Relaxed structures from a DFT study of a Si dangling bond (backed by two Si and one O) near the interface of HfSiO4 on Si(001)

They can include metastable forms and reference structures, such as a clean host or a free molecule. Learned potentials proposed many of the starting structures, and made any amorphous part.

A reaction's end (H5Hf19O88Si123, net moment 1 μB), relaxed in r2SCAN:
235
Lattice="10.8885 0 0 0 10.8885 0 -1.2979 0.0441 32.6726" pbc="T T T"
O 9.246 1.429 0.134
O 1.203 3.937 0.059
O 3.593 6.815 0.067
Si 0.251 5.226 0.446
Si 4.828 5.772 0.426
Si 5.626 10.245 0.431
Si 8.105 2.502 0.623
Si 7.431 8.649 0.614
Si 10.353 0.348 0.68
Si 2.279 2.883 0.738
Si 2.551 7.926 0.716
Si 9.327 4.183 1.724
Si 6.479 1.238 1.754
Si 6.451 6.873 1.786
Si 3.842 9.531 1.845
Si 3.845 4.149 1.893
Si 9.19 9.569 1.871
Si 1.041 1.413 2.039
Si 1.104 6.728 2.051
Si 5.189 2.684 3.142
Si 7.886 5.487 3.082
Si 10.555 8.172 3.213
Si 2.464 10.883 3.225
Si 7.854 0.025 3.268
Si 10.577 2.846 3.281
Si 5.123 8.15 3.272
Si 2.504 5.427 3.374
Si 6.558 4.084 4.492
Si 3.804 1.384 4.57
Si 9.219 1.425 4.593
Si 9.189 6.817 4.559
Si 1.075 9.522 4.565
Si 6.498 9.532 4.612
Si 1.078 4.101 4.676
Si 3.819 6.826 4.688
Si 10.604 0.032 5.911
Si 7.872 2.766 5.949
Si 5.211 5.426 5.937
Si 5.142 0.022 5.953
Si 2.439 2.708 5.975
Si 10.573 5.487 5.953
Si 2.419 8.191 5.981
Si 7.859 8.166 5.958
Si 1.067 1.354 7.33
Si 6.511 1.39 7.299
Si 3.815 4.09 7.297
Si 9.234 4.113 7.326
Si 1.05 6.829 7.319
Si 6.524 6.798 7.34
Si 3.783 9.557 7.335
Si 9.24 9.552 7.278
Si 7.867 0.011 8.644
Si 2.435 5.455 8.644
Si 2.425 0.014 8.709
Si -0.295 2.736 8.677
Si 5.163 2.744 8.667
Si 7.885 5.455 8.712
Si -0.297 8.203 8.656
Si 5.143 8.172 8.683
Si 3.812 1.395 10.032
Si 9.206 1.369 10.02
Si 1.094 4.097 10.027
Si 3.767 6.809 10.04
Si 9.248 6.853 10.032
Si 1.058 9.524 10.05
Si 6.516 9.544 10.039
Si 6.503 4.089 10.061
Si 5.152 0.032 11.399
Si 7.837 2.695 11.414
Si 2.483 2.761 11.398
Si -0.265 5.489 11.358
Si 5.137 5.465 11.408
Si 2.413 8.161 11.423
Si 7.877 8.185 11.409
Si -0.324 10.892 11.364
Si 9.234 4.12 12.648
Si 1.092 1.345 12.654
Si 3.793 9.545 12.749
Si 6.47 1.352 12.845
Si 3.82 4.115 12.827
Si 1.061 6.804 12.809
Si 6.501 6.823 12.763
Si 9.219 9.563 12.777
Si -0.226 2.775 13.902
Si 7.845 5.385 14.054
Si -0.352 8.164 14.124
Si 5.188 8.253 14.13
Si 2.39 10.886 14.07
Si 5.128 2.732 14.246
Si 2.465 5.484 14.196
Si 7.849 10.871 14.197
Si 9.297 1.497 15.251
Si 1.057 4.039 15.403
Si 9.094 6.812 15.428
Si 3.643 1.357 15.523
Si 3.887 6.872 15.519
Si 6.579 4.066 15.583
Si 0.97 9.392 15.674
Si 6.538 9.503 15.682
Si -0.21 0.281 16.636
Si -0.482 5.295 16.59
Si 5.629 5.882 16.718
Si 8.343 2.98 16.786
H 0.283 8.533 16.814
Si 4.925 10.805 16.834
Si 2.009 2.464 16.892
Si 7.336 7.548 16.886
Si 2.833 8.49 16.873
O 9.35 4.212 17.236
O 0.865 1.326 17.377
O 3.915 9.636 17.56
O 0.383 6.091 17.706
H 9.82 10.543 17.665
O 5.375 0.85 18.109
O 8.2 2.053 18.09
H 5.229 5.546 18.107
O 2.387 2.996 18.37
O 2.282 8.07 18.353
O 7.638 7.552 18.499
Hf 0.616 7.191 19.28
O 3.158 0.659 19.618
Si 4.785 1.024 19.603
O -0.313 0.486 19.837
O 9.934 8.574 19.764
Hf 3.248 9.419 19.917
Hf 8.836 1.745 19.95
Hf 1.514 2.104 19.978
O 9.819 5.909 19.996
O -0.111 3.281 20.137
O 5.09 2.473 20.223
O 1.292 9.282 20.235
O 7.507 0.409 20.298
O 4.291 5.07 20.278
O 4.172 7.748 20.309
O 8.329 3.66 20.437
O 1.902 6.302 20.414
Hf 8.26 7.307 20.365
Si -0.213 9.867 20.482
O 5.205 10.554 20.466
Si 9.721 4.413 20.708
Si 3.473 6.363 20.842
Si 4.233 3.629 21.014
O 2.696 3.171 21.1
O 7.611 9.01 21.269
Si 6.626 10.378 21.442
O 7.056 6.238 21.649
O 1.387 0.97 21.891
O 9.338 1.666 22.099
O 3.153 9.778 22.059
O -0.58 9.904 22.052
O 9.959 4.749 22.286
O 9.298 7.379 22.349
O 3.573 6.484 22.432
O 4.914 3.881 22.497
O 5.739 9.26 22.6
Si 2.665 0.317 22.72
O 6.917 0.587 22.652
O 3.842 1.365 22.918
Si 8.027 1.684 23.118
Si 9.664 6.049 23.217
Hf 7.347 8.021 23.191
Hf -0.179 0.402 23.307
Hf 6.56 5.054 23.319
Hf 4.124 8.187 23.302
O 7.356 3.131 23.362
O 5.742 6.979 23.887
O 2.07 8.015 24.016
O 1.853 0.037 24.11
O 8.253 5.913 24.052
Hf 4.574 2.698 24.197
O 0.046 6.19 24.181
O 8.911 1.006 24.347
O 7.839 9.156 24.661
Si 1.343 6.832 24.876
O -0.231 10.028 24.948
O 5.691 1.326 25.005
O 3.986 9.196 25.143
O 5.627 4.395 25.164
O 2.443 5.683 25.22
O 3.009 3.127 25.324
Hf 1.748 9.441 25.718
Hf 8.868 10.332 25.792
Si 2.526 4.402 26.205
O 0.962 7.692 26.197
Si 5.915 1.106 26.567
Si 4.54 9.265 26.67
O 7.45 0.691 26.914
O -1.049 1.183 26.948
O 1.067 4.283 26.93
O 5.664 8.163 27.056
O 5.067 10.731 27.053
Hf 5.712 4.427 27.204
O 1.205 10.623 27.226
O 5.619 2.498 27.299
O 3.588 4.616 27.445
O 8.984 9.181 27.401
O 3.171 9.105 27.506
O 7.629 4.716 27.731
Si 0.212 0.778 27.818
O 1.139 2.018 28.389
O 5.193 6.147 28.641
Si 5.806 7.653 28.614
Hf 8.41 1.103 28.674
Hf 0.602 4.096 28.776
O 9.572 3.21 28.885
Si 8.476 8.897 28.899
O 3.548 0.848 29.049
Si 8.649 4.602 28.982
O 7.389 7.683 28.994
O -0.921 5.614 29.054
O -0.588 0.31 29.185
O 5.252 3.81 29.542
O 7.842 10.272 29.463
Si 2.32 1.698 29.567
O 1.622 5.718 29.636
O 4.91 8.572 29.577
Hf 3.35 9.779 29.648
Hf 3.684 5.048 29.691
O 7.175 2.078 29.782
O -1.083 8.514 29.816
O 2.413 3.31 29.888
O 1.618 8.773 29.916
O 7.726 4.556 30.326
Si 6.55 3.404 30.425
Hf 0.179 7.018 30.388
O 1.588 0.667 30.596
Hf 0.201 10.102 30.733
O 3.982 5.39 31.583
O 3.849 10.257 31.553
O -0.946 6.101 31.715
H 6.558 8.287 31.918
O 6.114 3.194 31.959
O -1.035 10.794 32.041
O 0.407 8.426 32.051
H 1.684 2.223 32.319

A reaction's end (H5Hf19O88Si123, net moment 1 μB), relaxed in HSE06:
235
Lattice="10.8885 0 0 0 10.8885 0 -1.2979 0.0441 32.6726" pbc="T T T"
O 1.198 3.94 0.102
O 3.597 6.82 0.101
O 9.253 1.429 0.167
Si 4.826 5.774 0.449
Si 0.249 5.229 0.477
Si 5.625 10.248 0.464
Si 8.111 2.501 0.641
Si 10.353 0.346 0.711
Si 2.551 7.928 0.736
Si 7.428 8.658 0.651
Si 2.277 2.889 0.772
Si 9.328 4.184 1.746
Si 6.484 1.242 1.775
Si 6.451 6.874 1.808
Si 3.846 4.155 1.919
Si 3.843 9.53 1.869
Si 9.187 9.575 1.905
Si 1.042 1.414 2.065
Si 1.104 6.733 2.075
Si 7.889 5.492 3.1
Si 5.194 2.688 3.16
Si 10.558 8.177 3.237
Si 2.47 10.887 3.244
Si 7.854 0.032 3.294
Si 10.578 2.85 3.302
Si 5.125 8.151 3.291
Si 2.507 5.434 3.396
Si 6.565 4.089 4.506
Si 3.81 1.388 4.585
Si 9.224 1.429 4.613
Si 9.191 6.819 4.575
Si 1.082 9.527 4.581
Si 6.5 9.534 4.629
Si 1.082 4.105 4.693
Si 3.823 6.831 4.708
Si 10.615 0.036 5.924
Si 5.219 5.43 5.948
Si 5.147 0.026 5.966
Si 2.446 2.713 5.987
Si 7.878 2.773 5.963
Si 10.577 5.492 5.966
Si 2.424 8.2 5.995
Si 7.864 8.171 5.971
Si 1.078 1.359 7.34
Si 6.518 1.395 7.305
Si 3.824 4.096 7.303
Si 9.242 4.117 7.339
Si 1.054 6.838 7.325
Si 3.79 9.563 7.347
Si 9.252 9.554 7.283
Si 6.532 6.8 7.35
Si 7.886 0.018 8.639
Si 2.444 5.467 8.639
Si 2.433 0.019 8.719
Si -0.283 2.742 8.684
Si 5.172 2.748 8.67
Si 7.893 5.459 8.721
Si -0.292 8.206 8.668
Si 5.154 8.179 8.689
Si 3.826 1.401 10.035
Si 9.219 1.371 10.023
Si 1.108 4.112 10.02
Si 3.771 6.819 10.038
Si 9.256 6.852 10.045
Si 6.545 9.549 10.026
Si 6.513 4.09 10.063
Si 1.062 9.53 10.056
Si 5.191 0.036 11.376
Si 7.855 2.699 11.414
Si 2.491 2.778 11.385
Si -0.249 5.487 11.365
Si 5.142 5.47 11.393
Si 2.42 8.171 11.422
Si 7.89 8.193 11.413
Si -0.317 10.896 11.375
Si 1.1 1.377 12.635
Si 9.252 4.113 12.656
Si 6.495 6.832 12.745
Si 3.83 9.562 12.706
Si 6.5 1.348 12.839
Si 3.833 4.122 12.813
Si 1.069 6.811 12.813
Si 9.231 9.561 12.796
Si -0.235 2.75 13.936
Si 2.446 0.044 14.003
Si 7.856 5.407 14.02
Si 5.167 8.244 14.114
Si 5.164 2.745 14.215
Si 2.472 5.481 14.181
Si -0.324 8.177 14.155
Si 7.849 10.853 14.215
Si 9.31 1.437 15.314
Si 1.063 4.048 15.398
Si 9.084 6.824 15.416
Si 1.158 9.551 15.396
Si 3.689 1.389 15.489
Si 6.61 4.078 15.543
Si 3.864 6.872 15.52
Si 6.51 9.47 15.668
Si -0.085 0.209 16.595
Si -0.495 5.309 16.559
Si 5.62 5.862 16.683
Si 8.348 2.983 16.785
Si 2.749 8.519 16.808
Si 4.9 10.785 16.812
Si 2.051 2.479 16.862
Si 7.313 7.523 16.875
O 9.368 4.207 17.212
O 0.953 1.295 17.315
O 3.843 9.645 17.508
O 0.311 6.184 17.659
H 8.543 10.165 17.763
O 5.362 0.801 18.106
O 8.166 2.106 18.113
H 5.227 5.492 18.064
H 7.948 10.218 18.213
O 2.096 8.187 18.267
O 2.387 3.005 18.353
O 7.616 7.5 18.488
Hf 0.588 7.169 19.291
O 3.157 0.658 19.608
Si 4.79 1.004 19.6
O -0.357 0.443 19.772
O 9.911 8.551 19.751
Hf 8.818 1.741 19.95
Hf 3.195 9.424 19.876
Hf 1.537 2.125 19.967
O 9.819 5.89 20.008
O -0.113 3.263 20.147
O 4.15 7.744 20.083
O 5.088 2.457 20.213
O 7.473 0.427 20.319
O 4.342 5.062 20.252
O 1.949 6.262 20.314
O 1.262 9.238 20.289
Hf 8.24 7.29 20.354
O 8.333 3.655 20.462
Si -0.242 9.849 20.462
O 5.19 10.543 20.474
Si 9.726 4.397 20.724
Si 3.515 6.383 20.729
Si 4.253 3.632 20.998
O 2.713 3.188 21.082
O 7.584 8.995 21.254
Si 6.609 10.37 21.447
O 7.053 6.236 21.662
O 1.379 0.956 21.857
O 3.157 9.767 22.04
O -0.623 9.915 22.024
O 9.324 1.656 22.097
O 9.974 4.745 22.295
O 3.617 6.593 22.306
O 9.288 7.368 22.342
O 4.91 3.88 22.492
O 5.732 9.251 22.606
Si 2.651 0.302 22.693
O 6.916 0.56 22.671
O 3.811 1.361 22.92
Si 8.019 1.668 23.121
Si 9.661 6.046 23.216
Hf 7.343 8.008 23.184
Hf -0.193 0.39 23.29
Hf 6.56 5.04 23.327
Hf 4.128 8.201 23.329
O 7.343 3.11 23.365
O 5.736 6.97 23.889
O 8.252 5.902 24.049
O 2.084 7.993 24.029
O 1.83 10.904 24.073
Hf 4.553 2.691 24.194
O 0.04 6.199 24.179
O 8.913 0.997 24.344
O 7.853 9.13 24.657
Si 1.335 6.826 24.887
O -0.243 10.027 24.936
O 5.653 1.323 25.022
O 5.62 4.383 25.162
O 2.426 5.672 25.229
O 3.956 9.219 25.176
O 2.999 3.129 25.328
Hf 1.73 9.445 25.712
Hf 8.858 10.32 25.792
Si 2.519 4.394 26.217
O 0.951 7.695 26.195
Si 5.902 1.105 26.578
Si 4.507 9.283 26.703
O 7.435 0.674 26.91
O 1.069 4.272 26.947
O -1.071 1.178 26.962
O 5.626 8.175 27.075
O 5.048 10.744 27.082
Hf 5.708 4.427 27.211
O 1.191 10.654 27.191
O 5.636 2.501 27.307
O 3.588 4.609 27.448
O 8.977 9.182 27.41
O 3.143 9.124 27.536
O 7.623 4.722 27.74
Si 0.198 0.779 27.824
O 1.117 2.014 28.412
O 5.178 6.145 28.646
Si 5.783 7.655 28.626
Hf 8.399 1.095 28.674
Hf 0.591 4.094 28.788
O 9.561 3.209 28.884
Si 8.466 8.894 28.905
Si 8.64 4.596 28.988
O 7.368 7.692 28.992
O 3.52 0.842 29.084
O -0.929 5.604 29.072
O -0.596 0.297 29.186
O 7.839 10.269 29.469
Si 2.293 1.693 29.592
O 5.252 3.814 29.56
O 4.889 8.561 29.597
Hf 3.676 5.039 29.713
O 1.609 5.712 29.654
Hf 3.34 9.779 29.689
O 7.174 2.077 29.784
O -1.099 8.503 29.829
O 2.398 3.306 29.897
O 1.602 8.786 29.937
O 7.722 4.549 30.331
Si 6.551 3.397 30.435
Hf 0.164 7.012 30.411
O 1.559 0.672 30.623
Hf 0.178 10.099 30.751
O 3.963 5.385 31.603
O 3.845 10.26 31.587
O -0.947 6.094 31.743
O 6.128 3.186 31.971
H 6.559 8.301 31.957
O 0.408 8.419 32.066
O -1.043 10.78 32.074
H 1.674 2.232 32.346

A reaction's end (H5Hf19O88Si123, net moment 1 μB), relaxed in HSE06:
235
Lattice="10.8885 0 0 0 10.8885 0 -1.2979 0.0441 32.6726" pbc="T T T"
O 1.203 3.937 0.095
O 3.602 6.816 0.101
O 9.254 1.424 0.163
Si 4.83 5.771 0.449
Si 0.253 5.224 0.473
Si 5.63 10.245 0.46
Si 8.113 2.497 0.64
Si 7.432 8.654 0.644
Si 10.355 0.343 0.708
Si 2.554 7.924 0.735
Si 2.281 2.886 0.765
Si 9.333 4.179 1.742
Si 6.488 1.236 1.772
Si 6.456 6.87 1.803
Si 3.85 4.15 1.914
Si 3.848 9.526 1.864
Si 9.191 9.569 1.899
Si 1.047 1.411 2.058
Si 1.108 6.727 2.071
Si 7.895 5.487 3.093
Si 5.198 2.682 3.154
Si 10.562 8.171 3.231
Si 2.475 10.883 3.236
Si 7.858 0.025 3.288
Si 10.584 2.845 3.296
Si 5.13 8.146 3.284
Si 2.512 5.428 3.391
Si 6.571 4.082 4.498
Si 3.815 1.382 4.578
Si 9.23 1.423 4.604
Si 9.197 6.813 4.569
Si 1.088 9.522 4.571
Si 6.504 9.527 4.622
Si 1.087 4.099 4.687
Si 3.829 6.825 4.7
Si 10.62 0.03 5.913
Si 5.226 5.424 5.937
Si 5.151 0.018 5.957
Si 2.451 2.705 5.979
Si 7.884 2.767 5.952
Si 10.582 5.485 5.959
Si 2.43 8.195 5.985
Si 7.868 8.163 5.962
Si 1.081 1.351 7.33
Si 6.526 1.385 7.291
Si 3.831 4.089 7.291
Si 9.248 4.109 7.329
Si 1.061 6.833 7.314
Si 6.538 6.791 7.342
Si 9.258 9.547 7.269
Si 3.795 9.557 7.339
Si 7.894 0.011 8.626
Si 2.451 5.46 8.626
Si 2.435 0.013 8.709
Si -0.277 2.733 8.676
Si 5.179 2.739 8.652
Si 7.899 5.448 8.712
Si -0.287 8.199 8.652
Si 5.16 8.171 8.677
Si 3.83 1.398 10.016
Si 9.224 1.362 10.014
Si 1.116 4.106 10.006
Si 6.522 4.072 10.05
Si 3.779 6.809 10.025
Si 9.266 6.843 10.028
Si 1.062 9.524 10.044
Si 6.554 9.541 10.011
Si 5.196 0.032 11.35
Si -0.242 5.479 11.349
Si 7.86 2.683 11.409
Si 2.504 2.778 11.37
Si 5.146 5.45 11.374
Si 2.418 8.155 11.403
Si 7.903 8.185 11.395
Si -0.314 10.889 11.368
Si 1.114 1.377 12.613
Si 9.264 4.103 12.64
Si 6.519 6.804 12.715
Si 3.834 9.56 12.672
Si 6.488 1.335 12.827
Si 3.842 4.12 12.812
Si 1.077 6.795 12.804
Si 9.235 9.547 12.787
Si -0.206 2.762 13.915
Si 2.46 0.038 13.974
Si 7.868 5.387 14.012
Si 5.135 8.175 14.025
Si -0.311 8.163 14.141
Si 5.164 2.737 14.214
Si 2.487 5.484 14.184
Si 7.848 10.85 14.188
Si 9.325 1.445 15.25
Si 1.081 4.046 15.4
Si 9.086 6.815 15.401
Si 1.173 9.556 15.359
Si 3.687 1.37 15.477
Si 6.62 4.062 15.542
Si 3.878 6.891 15.528
Si 6.88 9.747 16.109
Si -0.11 0.187 16.549
Si -0.487 5.306 16.552
Si 5.625 5.854 16.675
Si 8.378 2.96 16.767
Si 2.76 8.556 16.806
Si 2.028 2.439 16.863
Si 7.322 7.497 16.883
Si 4.919 10.829 16.852
H 7.795 10.357 17.143
O 9.382 4.195 17.199
O 0.919 1.264 17.29
O 3.857 9.671 17.519
H 10.053 10.325 17.597
O 0.302 6.196 17.654
O 5.279 0.911 18.129
O 8.222 2.071 18.093
H 5.221 5.485 18.054
O 2.084 8.222 18.256
O 2.355 2.96 18.358
O 7.647 7.448 18.493
Hf 0.583 7.184 19.285
Si 4.755 1.037 19.64
O 3.13 0.667 19.668
O -0.327 0.467 19.828
O 9.908 8.572 19.763
Hf 3.192 9.436 19.887
Hf 8.828 1.742 19.954
Hf 1.518 2.13 20.004
O 9.826 5.899 20.02
O 4.151 7.756 20.075
O -0.124 3.274 20.161
O 7.5 0.407 20.303
O 5.073 2.473 20.276
O 4.338 5.074 20.265
O 1.95 6.276 20.294
O 1.263 9.233 20.309
Hf 8.245 7.29 20.366
O 8.325 3.659 20.451
Si -0.236 9.858 20.491
O 5.193 10.56 20.468
Si 9.713 4.405 20.732
Si 3.511 6.4 20.724
Si 4.232 3.656 21.034
O 2.69 3.217 21.104
O 7.581 8.993 21.258
Si 6.616 10.375 21.434
O 7.055 6.237 21.674
O 1.374 0.974 21.896
O 9.32 1.668 22.109
O 3.157 9.782 22.053
O -0.619 9.917 22.052
O 9.949 4.747 22.306
O 3.599 6.618 22.301
O 9.285 7.375 22.355
O 4.886 3.912 22.526
O 5.729 9.257 22.603
Si 2.652 0.313 22.717
O 6.912 0.57 22.655
O 3.811 1.375 22.937
Si 8.01 1.674 23.124
Si 9.653 6.052 23.229
Hf 7.336 8.017 23.189
Hf -0.196 0.401 23.31
Hf 6.556 5.05 23.341
Hf 4.124 8.213 23.333
O 7.324 3.111 23.37
O 5.728 6.976 23.891
O 2.08 7.999 24.041
O 8.247 5.913 24.066
O 1.832 10.907 24.097
Hf 4.561 2.697 24.213
O 0.039 6.198 24.184
O 8.898 1.001 24.351
O 7.844 9.138 24.664
Si 1.332 6.828 24.894
O 5.66 1.317 25.029
O -0.247 10.036 24.953
O 5.624 4.391 25.179
O 2.424 5.674 25.235
O 3.958 9.224 25.181
O 3.004 3.132 25.343
Hf 1.728 9.445 25.724
Hf 8.85 10.325 25.799
Si 2.519 4.399 26.225
O 0.945 7.694 26.203
Si 5.901 1.104 26.587
Si 4.51 9.282 26.707
O 7.435 0.68 26.924
O -1.07 1.18 26.969
O 1.068 4.274 26.953
O 5.627 8.172 27.078
O 5.052 10.74 27.092
Hf 5.708 4.428 27.224
O 1.191 10.649 27.209
O 5.625 2.501 27.311
O 8.973 9.186 27.416
O 3.585 4.617 27.458
O 3.144 9.12 27.538
O 7.624 4.719 27.748
Si 0.198 0.78 27.831
O 1.119 2.015 28.416
Si 5.784 7.656 28.631
Hf 8.4 1.097 28.684
O 5.18 6.147 28.655
Hf 0.591 4.093 28.794
O 9.562 3.208 28.895
Si 8.466 8.897 28.912
Si 8.641 4.595 28.996
O 7.368 7.694 28.999
O 3.524 0.845 29.084
O -0.928 5.603 29.076
O -0.595 0.3 29.194
O 7.84 10.27 29.48
Si 2.296 1.694 29.594
O 5.252 3.816 29.563
O 4.89 8.564 29.599
Hf 3.675 5.041 29.715
O 1.609 5.712 29.657
Hf 3.34 9.782 29.687
O 7.171 2.079 29.789
O -1.097 8.504 29.83
O 2.398 3.306 29.901
O 1.604 8.784 29.939
O 7.722 4.55 30.338
Si 6.55 3.399 30.44
Hf 0.165 7.012 30.411
O 1.565 0.668 30.622
Hf 0.183 10.097 30.751
O 3.968 5.383 31.604
O 3.848 10.261 31.585
O -0.946 6.093 31.742
O 6.126 3.185 31.974
H 6.563 8.296 31.951
O 0.41 8.416 32.067
O -1.04 10.776 32.074
H 1.679 2.231 32.339
